Relaxed structures: amorphous Al0.8Sc0.2O1.29N0.14 on GaN

The learned potential PET-MAD made the insulator by melting and quenching. DFT then relaxed each cell, the stacks only partly.

A periodic stack with two interfaces, and hydrogen caps where the channel is cut (Al40Ga120H18N128O72Sc10), relaxed in r2SCAN:
388
Lattice="9.5674 5.5237 0 -9.5674 5.5237 0 0 0 45.7543" pbc="T T T"
Ga -1.62 2.71 0.009
Ga -0.005 5.453 0.019
Ga -4.796 8.262 0.013
Ga 1.552 2.699 0.068
Ga -6.371 5.527 0.096
Ga 1.643 8.286 0.073
Ga 4.785 8.233 0.169
N -3.178 7.296 0.508
N -1.608 4.548 0.643
N 1.602 4.548 0.616
N -7.99 4.617 0.645
N 0.046 7.321 0.643
N 6.38 7.268 0.631
N -0.034 1.774 0.662
N -4.767 4.606 0.66
N 4.788 4.553 0.67
N 3.183 7.318 0.706
N -6.384 7.353 0.67
N -1.607 10.064 0.655
Ga -3.187 7.349 2.538
Ga -0.008 1.832 2.603
Ga 3.19 1.845 2.618
Ga -7.981 4.609 2.607
Ga -4.771 4.615 2.603
Ga -1.602 4.598 2.582
Ga 1.598 4.601 2.582
Ga 4.785 4.601 2.597
Ga 6.386 7.345 2.597
Ga 0.006 7.359 2.594
Ga 3.184 7.353 2.627
Ga -1.599 10.122 2.596
N 0 0 3.237
N -4.784 2.762 3.237
N -1.595 2.762 3.237
N 1.595 2.762 3.237
N 4.784 2.762 3.237
N -6.378 5.524 3.237
N -3.189 5.524 3.237
N 0 5.524 3.237
N 3.189 5.524 3.237
N 6.378 5.524 3.237
N -1.595 8.286 3.237
N 1.595 8.286 3.237
Ga 0 0 5.194
Ga -4.784 2.762 5.194
Ga -1.595 2.762 5.194
Ga 1.595 2.762 5.194
Ga 4.784 2.762 5.194
Ga -6.378 5.524 5.194
Ga -3.189 5.524 5.194
Ga 0 5.524 5.194
Ga 3.189 5.524 5.194
Ga 6.378 5.524 5.194
Ga -1.595 8.286 5.194
Ga 1.595 8.286 5.194
N -3.189 1.841 5.835
N 0 1.841 5.835
N 3.189 1.841 5.835
N -7.973 4.603 5.835
N -4.784 4.603 5.835
N -1.595 4.603 5.835
N 1.595 4.603 5.835
N 4.784 4.603 5.835
N 7.973 4.603 5.835
N -3.189 7.365 5.835
N 0 7.365 5.835
N 3.189 7.365 5.835
Ga -3.189 1.841 7.792
Ga 0 1.841 7.792
Ga 3.189 1.841 7.792
Ga -7.973 4.603 7.792
Ga -4.784 4.603 7.792
Ga -1.595 4.603 7.792
Ga 1.595 4.603 7.792
Ga 4.784 4.603 7.792
Ga 7.973 4.603 7.792
Ga -3.189 7.365 7.792
Ga 0 7.365 7.792
Ga 3.189 7.365 7.792
N 0 0 8.432
N -4.784 2.762 8.432
N -1.595 2.762 8.432
N 1.595 2.762 8.432
N 4.784 2.762 8.432
N -6.378 5.524 8.432
N -3.189 5.524 8.432
N 0 5.524 8.432
N 3.189 5.524 8.432
N 6.378 5.524 8.432
N -1.595 8.286 8.432
N 1.595 8.286 8.432
Ga 0 0 10.389
Ga -4.784 2.762 10.389
Ga -1.595 2.762 10.389
Ga 1.595 2.762 10.389
Ga 4.784 2.762 10.389
Ga -6.378 5.524 10.389
Ga -3.189 5.524 10.389
Ga 0 5.524 10.389
Ga 3.189 5.524 10.389
Ga 6.378 5.524 10.389
Ga -1.595 8.286 10.389
Ga 1.595 8.286 10.389
N -3.189 1.841 11.029
N 0 1.841 11.029
N 3.189 1.841 11.029
N -7.973 4.603 11.029
N -4.784 4.603 11.029
N -1.595 4.603 11.029
N 1.595 4.603 11.029
N 4.784 4.603 11.029
N 7.973 4.603 11.029
N -3.189 7.365 11.029
N 0 7.365 11.029
N 3.189 7.365 11.029
H -3.189 1.841 12.049
H 0 1.841 12.049
H 3.189 1.841 12.049
H -7.973 4.603 12.049
H -1.595 4.603 12.049
H 4.784 4.603 12.049
H -3.189 7.365 12.049
H 0 7.365 12.049
H 3.189 7.365 12.049
H -3.189 1.841 16.009
H 0 1.841 16.009
H 3.189 1.841 16.009
H -7.973 4.603 16.009
H -1.595 4.603 16.009
H 4.784 4.603 16.009
H -3.189 7.365 16.009
H 0 7.365 16.009
H 3.189 7.365 16.009
N -3.189 1.841 17.029
N 0 1.841 17.029
N 3.189 1.841 17.029
N -7.973 4.603 17.029
N -4.784 4.603 17.029
N -1.595 4.603 17.029
N 1.595 4.603 17.029
N 4.784 4.603 17.029
N 7.973 4.603 17.029
N -3.189 7.365 17.029
N 0 7.365 17.029
N 3.189 7.365 17.029
Ga 0 0 17.669
Ga -4.784 2.762 17.669
Ga -1.595 2.762 17.669
Ga 1.595 2.762 17.669
Ga 4.784 2.762 17.669
Ga -6.378 5.524 17.669
Ga -3.189 5.524 17.669
Ga 0 5.524 17.669
Ga 3.189 5.524 17.669
Ga 6.378 5.524 17.669
Ga -1.595 8.286 17.669
Ga 1.595 8.286 17.669
N 0 0 19.626
N -4.784 2.762 19.626
N -1.595 2.762 19.626
N 1.595 2.762 19.626
N 4.784 2.762 19.626
N -6.378 5.524 19.626
N -3.189 5.524 19.626
N 0 5.524 19.626
N 3.189 5.524 19.626
N 6.378 5.524 19.626
N -1.595 8.286 19.626
N 1.595 8.286 19.626
Ga -3.189 1.841 20.266
Ga 0 1.841 20.266
Ga 3.189 1.841 20.266
Ga -7.973 4.603 20.266
Ga -4.784 4.603 20.266
Ga -1.595 4.603 20.266
Ga 1.595 4.603 20.266
Ga 4.784 4.603 20.266
Ga 7.973 4.603 20.266
Ga -3.189 7.365 20.266
Ga 0 7.365 20.266
Ga 3.189 7.365 20.266
N -3.189 1.841 22.223
N 0 1.841 22.223
N 3.189 1.841 22.223
N -7.973 4.603 22.223
N -4.784 4.603 22.223
N -1.595 4.603 22.223
N 1.595 4.603 22.223
N 4.784 4.603 22.223
N 7.973 4.603 22.223
N -3.189 7.365 22.223
N 0 7.365 22.223
N 3.189 7.365 22.223
Ga 0 0 22.863
Ga -4.784 2.762 22.863
Ga -1.595 2.762 22.863
Ga 1.595 2.762 22.863
Ga 4.784 2.762 22.863
Ga -6.378 5.524 22.863
Ga -3.189 5.524 22.863
Ga 0 5.524 22.863
Ga 3.189 5.524 22.863
Ga 6.378 5.524 22.863
Ga -1.595 8.286 22.863
Ga 1.595 8.286 22.863
N 0 0 24.82
N -4.784 2.762 24.82
N -1.595 2.762 24.82
N 1.595 2.762 24.82
N 4.784 2.762 24.82
N -6.378 5.524 24.82
N -3.189 5.524 24.82
N 0 5.524 24.82
N 3.189 5.524 24.82
N 6.378 5.524 24.82
N -1.595 8.286 24.82
N 1.595 8.286 24.82
Ga -1.598 4.608 25.441
Ga 4.785 4.608 25.425
Ga 3.186 7.375 25.428
Ga -3.188 1.845 25.465
Ga -0.002 1.84 25.467
Ga -7.98 4.619 25.514
Ga -4.786 4.612 25.469
Ga 1.59 4.608 25.468
Ga 7.979 4.613 25.49
Ga -6.372 7.362 25.484
Ga -3.177 7.37 25.508
Ga -0.002 7.376 25.479
N 4.776 4.651 27.327
N 3.174 7.424 27.33
N -3.183 1.875 27.419
N 0 1.888 27.403
N -4.791 4.644 27.402
N -1.606 4.643 27.351
N 1.581 4.641 27.435
N 7.979 4.677 27.447
N -6.352 7.379 27.445
N -0.004 7.423 27.423
N -8.009 4.683 27.521
N -3.148 7.408 27.505
Ga -4.798 2.779 27.997
Ga -1.599 2.825 28.012
Ga 1.607 2.792 28.027
Ga 4.807 2.843 28.033
Ga -0.037 5.564 28.021
Ga 3.193 5.589 27.952
Ga 6.333 5.56 28.021
Ga 1.609 8.324 28.047
Ga -6.36 5.536 28.122
Ga -3.178 5.529 28.07
Ga -1.555 8.375 28.145
Ga -0.042 0.114 28.174
O 3.475 5.829 29.732
O -1.344 3.034 29.82
O 4.673 3.18 29.818
O -0.4 5.715 29.817
O 4.607 8.332 29.809
O 1.578 2.552 29.86
O -3.187 5.109 29.873
O 6.284 5.332 29.866
O 1.719 8.16 29.873
O -6.164 5.435 30.02
O -1.224 8.775 29.973
O -0.395 0.486 30.105
Al 0.041 2.302 30.72
Al -4.62 4.344 30.717
Al 4.675 4.865 30.666
Al 7.832 4.857 30.654
Al 3.195 7.375 30.718
Al -1.557 4.589 30.794
Sc 0.045 7.33 30.924
Sc 3.297 2.216 30.979
Al -7.21 4.882 31.508
O -5.948 3.616 31.84
O -0.246 3.662 31.916
O 3.587 4.035 31.901
O 4.379 6.444 31.992
N 1.754 6.634 31.993
O -3.369 4.046 32.117
O -1.545 5.984 32.068
O -4.712 6.407 32.227
O 7.267 4.897 32.254
N -7.456 6.579 32.275
O 1.088 9.571 32.457
Al 2.931 5.422 32.787
Al -3.167 5.78 32.789
Sc 5.074 8.011 33.143
Al 1.659 8.029 33.218
Sc 0.042 5.214 33.351
Al -5.947 6.651 33.51
O 0.084 7.49 33.809
Al 7.127 5.314 33.908
Sc -8.671 5.807 33.855
O -1.156 0.977 34.164
O 3.171 8.075 34.196
N 1.954 4.948 34.376
O 5.669 6.307 34.444
O -6.639 5.343 34.46
O -3.064 6.296 34.513
N 3.985 2.498 34.602
O 0.955 2.184 34.766
O -4.096 3.815 34.806
O -1.235 4.174 34.754
O -2.172 9.263 34.772
Al -0.763 2.453 35.045
Al 2.391 3.211 35.014
Al -5.844 3.971 35.084
Al -0.592 8.457 35.109
Sc -3.805 8.181 35.437
O 0.372 9.948 35.441
Al -2.778 4.849 35.499
Al 4.911 6.13 36.037
O -0.361 7.214 36.32
O 5.254 4.513 36.476
Sc 1.621 5.439 36.454
O -1.376 2.336 36.712
O 2.294 3.555 36.772
O -5.906 3.87 36.789
O 3.3 6.589 36.813
Al 0.489 10.709 37.021
O -7.726 6.279 37.238
O 5.665 7.216 37.32
N -2.59 5.221 37.4
O -3.492 7.898 37.526
Al -1.028 6.444 37.7
Al 4.063 7.948 37.722
Al -1.371 3.773 37.804
O 0 4.923 37.758
Al 2.707 2.226 37.961
Al -6.687 4.897 38.009
O 8.627 5.428 38.034
Al 7.301 6.662 37.983
Al 5.396 3.934 38.113
O 1.27 9.555 38.145
O -5.59 6.261 38.374
Al -3.812 6.388 38.441
O 3.902 3.482 38.91
O 6.234 5.25 39.026
O -1.755 2.53 39.108
N -0.609 7.464 39.209
O 3.586 8.851 39.154
O 1.689 2.477 39.42
Sc -0.148 9.467 39.514
O -3.332 6.756 40.063
Al 2.834 3.783 40.306
O 1.774 5.183 40.409
Al 0.597 6.482 40.351
O -7.83 5.115 40.562
Al -1.917 7.532 40.627
Al 2.724 9.112 40.643
Al 1.551 1.33 40.698
Al -1.558 2.348 40.812
Al 6.274 5.147 40.795
O 1.413 7.982 41.098
N -1.853 9.475 41.254
O 6.648 6.877 41.428
O -0.049 1.668 41.528
O 4.698 4.568 41.453
O 2.78 2.251 41.635
O -1.897 3.836 41.667
N -0.793 6.481 41.673
O -5.563 3.69 41.85
Sc -3.539 3.104 42.618
Al -1.439 5.185 42.763
Sc 0.439 7.35 43.008
Al -1.659 9.837 43.069
Al 4.639 4.504 43.192
Al -0.168 1.655 43.309
Al 3.054 1.78 43.283
Al -6.213 3.844 43.443
O -2.941 5.052 43.751
O 9.128 5.502 43.843
O -1.558 2.531 43.93
O 4.334 2.828 43.919
O 6.332 4.85 43.876
O 3.46 5.509 43.947
O -6.305 5.599 43.919
O -1.116 8.388 43.942
O 1.425 2.166 43.997
O -0.084 5.533 43.95
O 1.903 8.537 43.991
O -4.841 2.954 44.132
Ga -3.165 5.418 45.569
Ga 6.366 5.417 45.721
Ga 3.203 5.497 45.719
Ga -1.543 8.23 45.741
Ga -0.051 10.981 45.741

A periodic stack with two interfaces, and hydrogen caps where the channel is cut (Al40Ga120H18N128O72Sc10), relaxed in r2SCAN:
388
Lattice="9.5674 5.5237 0 -9.5674 5.5237 0 0 0 45.6146" pbc="T T T"
Ga 3.148 5.464 0.037
Ga 4.695 2.763 0.113
Ga 1.54 8.242 0.076
Ga -1.677 8.338 0.099
Ga -6.473 5.499 0.15
N -0.083 1.847 0.495
N -4.833 4.557 0.576
N 1.496 4.64 0.631
N 4.779 4.607 0.647
N -1.705 4.665 0.58
N 3.181 7.33 0.64
N 6.319 7.388 0.622
N 3.095 1.842 0.674
N 7.952 4.649 0.685
N -3.272 7.371 0.685
N -0.091 7.375 0.668
N 1.505 10.106 0.682
Ga -0.01 1.837 2.519
Ga -3.199 1.848 2.573
Ga 3.171 1.847 2.611
Ga -4.777 4.589 2.564
Ga -1.61 4.616 2.554
Ga 1.577 4.607 2.577
Ga 4.79 4.608 2.601
Ga 7.978 4.617 2.602
Ga -3.198 7.358 2.612
Ga -0.012 7.361 2.604
Ga 3.199 7.363 2.587
Ga 1.571 10.124 2.609
N 0 0 3.237
N -4.784 2.762 3.237
N -1.595 2.762 3.237
N 1.595 2.762 3.237
N 4.784 2.762 3.237
N -6.378 5.524 3.237
N -3.189 5.524 3.237
N 0 5.524 3.237
N 3.189 5.524 3.237
N 6.378 5.524 3.237
N -1.595 8.286 3.237
N 1.595 8.286 3.237
Ga 0 0 5.194
Ga -4.784 2.762 5.194
Ga -1.595 2.762 5.194
Ga 1.595 2.762 5.194
Ga 4.784 2.762 5.194
Ga -6.378 5.524 5.194
Ga -3.189 5.524 5.194
Ga 0 5.524 5.194
Ga 3.189 5.524 5.194
Ga 6.378 5.524 5.194
Ga -1.595 8.286 5.194
Ga 1.595 8.286 5.194
N -3.189 1.841 5.835
N 0 1.841 5.835
N 3.189 1.841 5.835
N -7.973 4.603 5.835
N -4.784 4.603 5.835
N -1.595 4.603 5.835
N 1.595 4.603 5.835
N 4.784 4.603 5.835
N 7.973 4.603 5.835
N -3.189 7.365 5.835
N 0 7.365 5.835
N 3.189 7.365 5.835
Ga -3.189 1.841 7.792
Ga 0 1.841 7.792
Ga 3.189 1.841 7.792
Ga -7.973 4.603 7.792
Ga -4.784 4.603 7.792
Ga -1.595 4.603 7.792
Ga 1.595 4.603 7.792
Ga 4.784 4.603 7.792
Ga 7.973 4.603 7.792
Ga -3.189 7.365 7.792
Ga 0 7.365 7.792
Ga 3.189 7.365 7.792
N 0 0 8.432
N -4.784 2.762 8.432
N -1.595 2.762 8.432
N 1.595 2.762 8.432
N 4.784 2.762 8.432
N -6.378 5.524 8.432
N -3.189 5.524 8.432
N 0 5.524 8.432
N 3.189 5.524 8.432
N 6.378 5.524 8.432
N -1.595 8.286 8.432
N 1.595 8.286 8.432
Ga 0 0 10.389
Ga -4.784 2.762 10.389
Ga -1.595 2.762 10.389
Ga 1.595 2.762 10.389
Ga 4.784 2.762 10.389
Ga -6.378 5.524 10.389
Ga -3.189 5.524 10.389
Ga 0 5.524 10.389
Ga 3.189 5.524 10.389
Ga 6.378 5.524 10.389
Ga -1.595 8.286 10.389
Ga 1.595 8.286 10.389
N -3.189 1.841 11.029
N 0 1.841 11.029
N 3.189 1.841 11.029
N -7.973 4.603 11.029
N -4.784 4.603 11.029
N -1.595 4.603 11.029
N 1.595 4.603 11.029
N 4.784 4.603 11.029
N 7.973 4.603 11.029
N -3.189 7.365 11.029
N 0 7.365 11.029
N 3.189 7.365 11.029
H -3.189 1.841 12.049
H 0 1.841 12.049
H 3.189 1.841 12.049
H -7.973 4.603 12.049
H -1.595 4.603 12.049
H 4.784 4.603 12.049
H -3.189 7.365 12.049
H 0 7.365 12.049
H 3.189 7.365 12.049
H -3.189 1.841 16.009
H 0 1.841 16.009
H 3.189 1.841 16.009
H -7.973 4.603 16.009
H -1.595 4.603 16.009
H 4.784 4.603 16.009
H -3.189 7.365 16.009
H 0 7.365 16.009
H 3.189 7.365 16.009
N -3.189 1.841 17.029
N 0 1.841 17.029
N 3.189 1.841 17.029
N -7.973 4.603 17.029
N -4.784 4.603 17.029
N -1.595 4.603 17.029
N 1.595 4.603 17.029
N 4.784 4.603 17.029
N 7.973 4.603 17.029
N -3.189 7.365 17.029
N 0 7.365 17.029
N 3.189 7.365 17.029
Ga 0 0 17.669
Ga -4.784 2.762 17.669
Ga -1.595 2.762 17.669
Ga 1.595 2.762 17.669
Ga 4.784 2.762 17.669
Ga -6.378 5.524 17.669
Ga -3.189 5.524 17.669
Ga 0 5.524 17.669
Ga 3.189 5.524 17.669
Ga 6.378 5.524 17.669
Ga -1.595 8.286 17.669
Ga 1.595 8.286 17.669
N 0 0 19.626
N -4.784 2.762 19.626
N -1.595 2.762 19.626
N 1.595 2.762 19.626
N 4.784 2.762 19.626
N -6.378 5.524 19.626
N -3.189 5.524 19.626
N 0 5.524 19.626
N 3.189 5.524 19.626
N 6.378 5.524 19.626
N -1.595 8.286 19.626
N 1.595 8.286 19.626
Ga -3.189 1.841 20.266
Ga 0 1.841 20.266
Ga 3.189 1.841 20.266
Ga -7.973 4.603 20.266
Ga -4.784 4.603 20.266
Ga -1.595 4.603 20.266
Ga 1.595 4.603 20.266
Ga 4.784 4.603 20.266
Ga 7.973 4.603 20.266
Ga -3.189 7.365 20.266
Ga 0 7.365 20.266
Ga 3.189 7.365 20.266
N -3.189 1.841 22.223
N 0 1.841 22.223
N 3.189 1.841 22.223
N -7.973 4.603 22.223
N -4.784 4.603 22.223
N -1.595 4.603 22.223
N 1.595 4.603 22.223
N 4.784 4.603 22.223
N 7.973 4.603 22.223
N -3.189 7.365 22.223
N 0 7.365 22.223
N 3.189 7.365 22.223
Ga 0 0 22.863
Ga -4.784 2.762 22.863
Ga -1.595 2.762 22.863
Ga 1.595 2.762 22.863
Ga 4.784 2.762 22.863
Ga -6.378 5.524 22.863
Ga -3.189 5.524 22.863
Ga 0 5.524 22.863
Ga 3.189 5.524 22.863
Ga 6.378 5.524 22.863
Ga -1.595 8.286 22.863
Ga 1.595 8.286 22.863
N 0 0 24.82
N -4.784 2.762 24.82
N -1.595 2.762 24.82
N 1.595 2.762 24.82
N 4.784 2.762 24.82
N -6.378 5.524 24.82
N -3.189 5.524 24.82
N 0 5.524 24.82
N 3.189 5.524 24.82
N 6.378 5.524 24.82
N -1.595 8.286 24.82
N 1.595 8.286 24.82
Ga 3.185 1.853 25.427
Ga -7.97 4.609 25.446
Ga -4.777 4.6 25.434
Ga -3.185 7.36 25.43
Ga 3.201 7.369 25.446
Ga -3.176 1.835 25.518
Ga 0.008 1.841 25.511
Ga -1.576 4.587 25.494
Ga 1.599 4.599 25.47
Ga 4.798 4.616 25.465
Ga -0.003 7.354 25.474
Ga -1.585 10.126 25.518
N 3.229 1.876 27.345
N -3.156 7.343 27.35
N -7.892 4.604 27.39
N -4.732 4.594 27.365
N 1.67 4.599 27.401
N 4.865 4.641 27.422
N 0.039 7.337 27.437
N 3.259 7.384 27.397
N -3.139 1.82 27.528
N 0.068 1.813 27.48
N -1.514 4.546 27.45
N -1.515 10.102 27.519
Ga -6.299 5.572 27.936
Ga -4.732 8.297 27.924
Ga -4.721 2.798 28.043
Ga -3.119 5.5 27.986
Ga 3.254 5.541 27.989
Ga 1.635 8.28 27.961
Ga 1.667 2.769 28.112
Ga -9.452 5.491 28.129
Ga 0.068 5.487 28.134
Ga -1.567 8.21 28.073
Ga -1.521 2.723 28.219
Ga 6.457 5.502 28.223
O -5.921 5.926 29.732
O 4.834 2.92 29.791
O -3.182 5.309 29.786
O 1.834 8.343 29.811
O 0.301 5.34 29.918
O 3.096 5.815 29.873
O -1.948 7.931 29.866
O -1.411 2.254 30.015
N 1.899 2.839 30.028
O -4.949 2.994 29.975
O -8.933 5.412 29.97
O 6.507 5.212 30.085
Al 1.778 4.657 30.495
Al -6.078 7.535 30.519
Al 3.23 7.487 30.511
Al -3.213 9.04 30.564
Al -4.915 4.763 30.67
Al 1.357 9.624 30.937
Sc 0.224 1.662 30.972
Al -2.534 6.477 31.038
O -6.576 4.448 31.701
Sc 6.983 6.918 31.709
O -4.062 5.641 31.902
O -3.21 7.988 31.948
O 2.219 4.664 32.224
O 2.992 7.52 32.245
O 0.401 8.943 32.233
O 8.661 6.023 32.3
O -5.958 7.567 32.301
O -1.313 6.19 32.383
O 0.788 2.312 32.857
O 5.707 6.29 32.918
O -1.983 3.101 32.986
Al 2.347 3.042 33.062
Al -4.243 6.982 33.054
Al -0.371 7.576 33.118
Al 2.461 6.159 33.16
Al 3.013 9.12 33.289
Al -1.852 4.868 33.581
Sc -0.112 10.442 33.848
O 0.95 6.677 33.933
Al -0.587 2.56 34.029
O -1.303 8.774 34.14
O -5.203 3.192 34.33
O -7.691 4.463 34.371
N -3.353 5.645 34.405
O -4.283 8.191 34.365
O -0.386 4.292 34.535
O 3.415 5.764 34.539
O 2.505 3.399 34.75
Sc 5.298 6.713 34.736
O -0.583 1.087 35.103
Al -2.789 8.969 35.136
Al -4.068 4.167 35.321
Al 4.153 3.918 35.413
Sc 1.43 5.076 35.43
N 5.811 4.886 35.729
Al -4.111 6.746 35.807
O -3.06 2.853 36.007
Sc -7.029 4.669 36.395
N -2.61 7.707 36.502
O -5.322 7.901 36.534
N -4.994 5.2 36.562
O -0.345 9.744 36.708
Al -0.279 0.505 36.855
O 3.389 4.754 36.911
O -8.08 6.324 36.938
O 0.866 3.991 36.954
O 2.634 8.243 37.092
Al -0.967 8.139 37.168
Sc 2.432 2.672 37.298
O 0.227 6.67 37.343
Al 5.095 5.122 37.464
Al -2.615 2.606 37.777
O 5.528 6.767 37.92
Al -0.032 4.958 38.031
O -1.274 1.283 38.202
Al 1.559 7.478 38.231
Al -3.31 7.974 38.21
Al -4.697 5.206 38.418
O -1.374 3.968 38.525
Sc 4.14 8.022 38.499
O -3.828 3.664 38.676
O 5.472 3.938 38.714
O -1.627 8.018 38.842
O -6.247 4.511 38.958
O -4.229 6.761 39.085
O 2.643 2.739 39.227
O 2.76 6.656 39.239
O 0.876 8.688 39.319
O 0.59 5.11 39.717
O -8.571 5.973 39.9
Al -7.653 4.502 39.984
Al -0.861 0.96 40.11
Al -0.791 4.01 40.248
Al -0.712 8.662 40.161
Sc 4.477 2.959 40.324
Al 1.774 1.909 40.517
Al 2.162 5.542 40.467
O -1.151 10.293 40.532
O 0.043 2.523 40.63
O 3.272 4.447 41.262
O -1.82 4.73 41.358
O 7.306 6.794 41.457
O 2.279 9.656 41.598
N -6.327 7.361 41.698
O -3.473 8.774 41.67
O -0.659 8.02 41.761
O 1.825 6.537 41.867
Sc 7.739 4.63 42.437
Al 0.383 7.105 42.778
Al -3.058 1.84 42.92
Al 3.095 3.585 42.871
Al -2.046 4.92 43.01
Al -5.531 6.376 42.987
Al 3.051 6.988 43.143
Al -3.346 7.808 43.103
Al 1.655 9.842 43.165
N -3.584 5.962 43.493
O 4.712 7.739 43.496
O 0.077 10.569 43.643
O 1.678 3.078 43.745
O -0.54 5.813 43.709
O 4.518 2.62 43.835
O -2.222 3.232 43.755
O 3.29 5.336 43.803
O 6.742 5.851 43.824
N 1.646 8.07 43.835
O -6.599 5.343 43.919
O -2.096 8.63 43.961
Ga 1.522 2.801 45.498
Ga -3.343 5.607 45.483
Ga 4.734 8.229 45.493
Ga -0.058 11.009 45.477
Ga -1.698 2.827 45.564
Ga 6.379 5.537 45.607
Ga -0.101 5.568 45.573
